Relaxed point defects in STeSr2 (R-3m)

Each is one defect in a periodic cell, named by the atoms that it adds and removes. Nearby atoms may have rearranged, and its site needn't be the most stable one. Unless it was free, the lattice is the bulk crystal's, which may come from another functional.

Sr in place of one S atom (S11Sr25Te12, charge -1, atomic moments summing to 0.3 μB), relaxed in r2SCAN+rVV10:
48
Lattice="-8.9413 2.5811 -7.3588 -2.2353 -9.0339 -7.3588 -11.1766 1.2906 7.3588" pbc="T T T"
Te -11.165 -3.859 -11.029
Sr -11.154 -6.44 -9.053
Sr -6.69 -6.475 -8.988
Sr -13.462 -2.666 -9.032
Sr -8.948 -2.551 -8.987
S -15.666 -1.303 -7.355
S -17.698 -5.202 -7.291
S -13.394 -5.194 -7.34
S -8.964 -5.177 -7.347
S -4.514 -5.04 -7.326
S -11.283 -1.425 -7.348
S -6.612 -1.39 -7.317
Sr -4.495 -7.704 -5.755
Sr -20.104 -3.857 -5.757
Sr -8.924 -0.049 -5.753
Sr -8.983 -7.734 -5.684
Sr -15.619 -3.862 -5.655
Sr -11.187 -3.912 -5.685
Sr -6.768 -3.911 -5.71
Sr -13.396 0.008 -5.74
Te -6.756 -6.483 -3.676
Te -4.61 -2.666 -3.713
Te -17.888 -2.584 -3.664
Te -8.988 -2.615 -3.676
Te -13.391 -2.458 -3.728
Te -15.528 1.246 -3.729
Te -11.144 1.307 -3.716
Te -6.693 1.295 -3.682
Te -15.587 -6.468 -3.581
Te -11.225 -6.481 -3.62
Sr -6.802 -1.295 -1.675
Sr -11.144 -1.224 -1.661
Sr -13.336 2.57 -1.66
Sr -8.994 -5.195 -1.613
Sr -13.379 -4.681 -1.586
Sr -2.655 -1.536 -1.614
Sr -15.647 -1.293 -1.647
Sr -17.441 2.361 -1.578
S -13.407 0.001 0.023
S -8.955 0.029 0.021
S -4.641 -0.02 0.005
S -11.114 -3.698 0.06
Sr -11.176 1.291 1.629
Sr -8.919 -2.561 1.705
Sr -13.409 -2.548 1.729
Sr -15.606 1.27 1.733
Te -11.164 -1.231 3.774
Sr -11.157 1.301 5.773

Sr in place of one Te atom (S12Sr25Te11, charge +2), relaxed in r2SCAN+rVV10:
48
Lattice="-8.9413 2.5811 -7.3588 -2.2353 -9.0339 -7.3588 -11.1766 1.2906 7.3588" pbc="T T T"
Te -11.186 -3.82 -11.039
Sr -11.171 -6.418 -9.051
Sr -6.605 -6.424 -9.135
Sr -13.452 -2.575 -9.049
Sr -8.933 -2.557 -9.047
S -13.448 -5.133 -7.423
S -8.899 -5.137 -7.442
S -11.175 -1.291 -7.367
S -17.88 -5.18 -7.297
S -4.467 -5.16 -7.343
S -15.633 -1.259 -7.334
S -8.949 2.564 -7.293
S -6.72 -1.426 -7.225
Sr -8.674 -7.762 -6.091
Sr -11.183 -3.832 -5.801
Sr -4.47 -7.739 -5.658
Sr -20.131 -3.852 -5.661
Sr -15.622 -3.861 -5.686
Sr -6.703 -3.921 -5.67
Sr -13.418 0.008 -5.684
Sr -9.018 -0.052 -5.579
Sr -11.181 -7.417 -3.814
Te -15.419 -6.466 -3.711
Te -6.889 -6.464 -3.69
Te -8.99 -2.687 -3.657
Te -13.402 -2.606 -3.688
Te -4.442 -2.598 -3.66
Te -17.881 -2.535 -3.721
Te -6.692 1.28 -3.675
Te -15.792 1.507 -3.693
Te -11.231 1.307 -3.635
Sr -15.685 -1.303 -1.704
Sr -11.188 -1.33 -1.71
Sr -6.708 -1.335 -1.727
Sr -2.181 -1.307 -1.662
Sr -13.495 2.626 -1.706
Sr -13.428 -5.079 -1.513
Sr -8.916 -5.104 -1.485
Sr -17.887 2.33 -1.145
S -13.534 -0.041 -0.098
S -4.361 -0.035 -0.108
S -8.935 0.05 0.023
S -11.184 -3.822 0.051
Sr -11.425 1.26 1.249
Sr -8.936 -2.541 1.641
Sr -13.404 -2.545 1.695
Sr -15.595 1.261 1.773
Te -11.031 -1.065 3.669

Sr in place of one Te atom (S12Sr25Te11, charge +4), relaxed in r2SCAN+rVV10:
48
Lattice="-8.9413 2.5811 -7.3588 -2.2353 -9.0339 -7.3588 -11.1766 1.2906 7.3588" pbc="T T T"
Te -11.153 -3.831 -11.099
Sr -11.124 -6.423 -9.109
Sr -6.696 -6.415 -9.078
Sr -13.401 -2.573 -9.072
Sr -8.901 -2.596 -9.079
S -17.834 -5.173 -7.363
S -13.347 -5.178 -7.364
S -8.95 -5.167 -7.377
S -11.115 -1.24 -7.409
S -15.567 -1.245 -7.333
S -4.609 -5.07 -7.235
S -6.696 -1.468 -7.231
Sr -8.783 -7.782 -5.919
Sr -11.135 -3.719 -5.914
Sr -15.581 -3.854 -5.726
Sr -20.066 -3.843 -5.714
Sr -13.382 0.021 -5.692
Sr -4.538 -7.69 -5.623
Sr -6.746 -3.902 -5.607
Sr -8.928 -0.092 -5.621
Te -6.86 -6.452 -3.651
Te -15.363 -6.426 -3.698
Te -13.315 -2.704 -3.713
Te -9.018 -2.724 -3.653
Te -17.843 -2.564 -3.745
Te -11.151 1.299 -3.704
Te -6.658 1.288 -3.743
Te -15.715 1.443 -3.71
Te -4.443 -2.564 -3.642
Sr -12.33 -7.134 -3.12
Sr -15.686 -1.313 -1.728
Sr -11.156 -1.32 -1.741
Sr -6.695 -1.287 -1.715
Sr -13.427 2.609 -1.742
Sr -2.238 -1.297 -1.645
Sr -8.778 -5.072 -1.445
Sr -13.642 -4.742 -1.28
Sr -17.635 2.163 -1.266
S -13.13 -7.582 -0.386
S -13.529 -0.068 -0.13
S -4.392 0.025 -0.053
S -11.16 -3.829 -0.007
S -8.919 0.061 -0.007
Sr -11.383 1.167 1.136
Sr -8.894 -2.537 1.633
Sr -13.396 -2.49 1.76
Sr -15.557 1.256 1.761
Te -11.012 -1.069 3.664

Sr in place of one Te atom (S12Sr25Te11, charge +3, atomic moments summing to 0.2 μB), relaxed in r2SCAN+rVV10:
48
Lattice="-8.9413 2.5811 -7.3588 -2.2353 -9.0339 -7.3588 -11.1766 1.2906 7.3588" pbc="T T T"
Te -11.148 -3.828 -11.101
Sr -11.122 -6.424 -9.111
Sr -6.699 -6.424 -9.062
Sr -13.395 -2.575 -9.06
Sr -8.91 -2.594 -9.061
S -17.835 -5.172 -7.367
S -13.378 -5.158 -7.411
S -8.927 -5.156 -7.407
S -11.125 -1.288 -7.379
S -4.589 -5.067 -7.239
S -6.68 -1.447 -7.236
Sr -8.898 -7.714 -5.812
Sr -11.129 -3.853 -5.809
Sr -20.063 -3.842 -5.712
Sr -15.597 -3.846 -5.734
Sr -13.394 0.011 -5.704
Sr -4.529 -7.703 -5.643
Sr -6.742 -3.896 -5.614
Sr -8.934 -0.075 -5.643
Te -15.387 -6.421 -3.688
Te -6.785 -6.449 -3.665
Te -13.349 -2.659 -3.708
Te -8.974 -2.654 -3.666
Te -17.849 -2.566 -3.727
Te -11.151 1.302 -3.715
Te -6.653 1.29 -3.745
Te -15.687 1.386 -3.705
Te -4.436 -2.563 -3.643
Sr -12.312 -7.119 -3.138
Sr -11.148 -1.316 -1.753
Sr -13.418 2.614 -1.753
Sr -15.672 -1.307 -1.718
Sr -6.69 -1.282 -1.703
Sr -8.833 -5.101 -1.567
Sr -2.242 -1.298 -1.621
Sr -13.629 -4.751 -1.303
Sr -17.634 2.181 -1.295
S -13.176 -7.61 -0.321
S -13.492 -0.048 -0.113
S -8.919 0.023 -0.051
S -11.16 -3.829 -0.008
S -6.661 -3.847 -0.005
S -4.44 0.041 -0.022
Sr -11.315 1.208 1.153
Sr -8.892 -2.554 1.625
Sr -13.381 -2.483 1.756
Sr -15.543 1.264 1.757
Te -11.016 -1.09 3.67

Sr in place of one Te atom (S12Sr25Te11, charge +1, atomic moments summing to 0.3 μB), relaxed in r2SCAN+rVV10:
48
Lattice="-8.9413 2.5811 -7.3588 -2.2353 -9.0339 -7.3588 -11.1766 1.2906 7.3588" pbc="T T T"
Te -11.181 -3.823 -11.042
Sr -6.585 -6.426 -9.132
Sr -11.166 -6.405 -9.022
Sr -13.459 -2.58 -9.043
Sr -8.933 -2.545 -9.041
S -13.485 -5.111 -7.468
S -8.838 -5.107 -7.486
S -11.189 -1.311 -7.356
S -8.991 2.538 -7.26
S -17.824 -5.207 -7.231
S -6.701 -1.392 -7.231
Sr -8.728 -7.702 -6.071
Sr -11.176 -3.936 -5.752
Sr -4.48 -7.73 -5.663
Sr -20.125 -3.85 -5.688
Sr -15.613 -3.857 -5.694
Sr -6.697 -3.906 -5.684
Sr -13.429 0.006 -5.683
Sr -9.018 -0.061 -5.585
Sr -11.287 -7.533 -3.837
Te -15.386 -6.477 -3.702
Te -6.869 -6.453 -3.706
Te -8.973 -2.675 -3.662
Te -13.405 -2.585 -3.684
Te -4.444 -2.59 -3.658
Te -17.876 -2.536 -3.723
Te -6.692 1.291 -3.673
Te -15.798 1.51 -3.688
Te -11.226 1.31 -3.631
Sr -15.678 -1.292 -1.704
Sr -11.176 -1.327 -1.705
Sr -6.727 -1.332 -1.714
Sr -13.494 2.64 -1.704
Sr -2.192 -1.307 -1.64
Sr -8.998 -5.165 -1.543
Sr -13.353 -5.101 -1.529
Sr -17.871 2.404 -1.134
S -13.521 -0.028 -0.1
S -4.397 -0.024 -0.095
S -15.619 -3.862 0.011
S -6.713 -3.849 0.013
S -8.94 0.019 0.004
S -11.177 -3.787 0.076
Sr -11.391 1.292 1.228
Sr -8.936 -2.549 1.633
Sr -13.394 -2.542 1.687
Sr -15.577 1.279 1.774
Te -11.06 -1.1 3.68

One Sr vacancy (S25Sr49Te25, charge -2), relaxed in r2SCAN+rVV10:
99
Lattice="-11.1766 -6.4528 7.3588 0 12.9056 7.3588 -11.1766 6.4528 -7.3588" pbc="T T T"
Te -13.412 5.162 -3.709
Te -8.953 5.16 -3.706
Te -11.185 9.025 -3.706
Sr -17.883 2.581 -1.67
Sr -13.361 2.641 -1.683
Sr -9.004 2.636 -1.679
Sr -4.488 2.58 -1.674
Sr -15.571 6.467 -1.683
Sr -6.796 6.469 -1.68
Sr -13.395 10.243 -1.678
Sr -8.972 10.238 -1.68
Sr -11.186 14.182 -1.673
S -15.654 3.868 -0.02
S -6.712 3.87 -0.02
S -2.256 3.873 -0.02
S -11.181 11.61 -0.02
S -8.95 15.469 -0.02
S -11.184 3.683 0.093
S -13.579 7.831 0.092
S -8.79 7.83 0.094
Sr -13.357 5.194 1.546
Sr -9.01 5.192 1.547
Sr -11.185 8.958 1.546
Sr -15.639 1.295 1.648
Sr -6.733 1.294 1.643
Sr -17.873 5.167 1.649
Sr -4.491 5.171 1.645
Sr -13.422 12.88 1.643
Sr -8.944 12.883 1.645
Sr -20.143 1.276 1.702
Sr -11.182 1.254 1.685
Sr -2.225 1.275 1.701
Sr -15.682 9.047 1.686
Sr -6.684 9.047 1.682
Sr -11.185 16.795 1.701
Te -15.656 -1.282 3.679
Te -11.184 -1.324 3.692
Te -6.712 -1.282 3.678
Te -17.869 2.589 3.654
Te -13.423 2.598 3.674
Te -8.944 2.598 3.672
Te -4.5 2.591 3.651
Te -20.115 6.441 3.679
Te -15.637 6.434 3.674
Te -11.184 6.448 3.674
Te -6.729 6.436 3.672
Te -2.251 6.441 3.677
Te -17.915 10.335 3.692
Te -13.398 10.313 3.672
Te -8.967 10.313 3.672
Te -4.454 10.334 3.689
Te -15.642 14.187 3.679
Te -11.182 14.166 3.65
Te -6.725 14.187 3.677
Sr -11.183 -3.881 5.711
Sr -13.424 0.005 5.685
Sr -8.943 0.009 5.684
Sr -15.658 3.865 5.688
Sr -11.182 3.863 5.682
Sr -6.713 3.865 5.687
Sr -17.883 7.73 5.685
Sr -13.422 7.743 5.682
Sr -8.945 7.741 5.682
Sr -4.482 7.73 5.682
Sr -20.13 11.615 5.712
Sr -15.64 11.609 5.683
Sr -11.186 11.612 5.687
Sr -6.723 11.612 5.682
Sr -2.239 11.613 5.712
S -8.938 -2.574 7.34
S -2.244 9.015 7.339
S -17.875 12.904 7.34
S -4.491 12.908 7.339
S -15.63 1.294 7.353
S -11.184 1.29 7.355
S -6.735 1.293 7.354
S -17.871 5.174 7.353
S -13.415 5.16 7.361
S -8.952 5.161 7.362
S -4.501 5.175 7.352
S -15.651 9.028 7.355
S -11.183 9.025 7.362
S -6.714 9.029 7.352
S -13.424 12.88 7.354
S -8.945 12.874 7.351
Sr -11.186 -1.323 9.038
Sr -13.412 2.567 9.023
Sr -8.955 2.568 9.022
Sr -11.183 6.449 9.019
Sr -15.659 6.459 9.022
Sr -6.71 6.46 9.023
Sr -17.915 10.332 9.038
Sr -13.43 10.32 9.021
Sr -8.937 10.317 9.023
Sr -4.452 10.335 9.038
Te -11.184 3.872 11.039
Te -13.416 7.737 11.039
Te -8.952 7.737 11.039
S -11.184 6.449 14.695
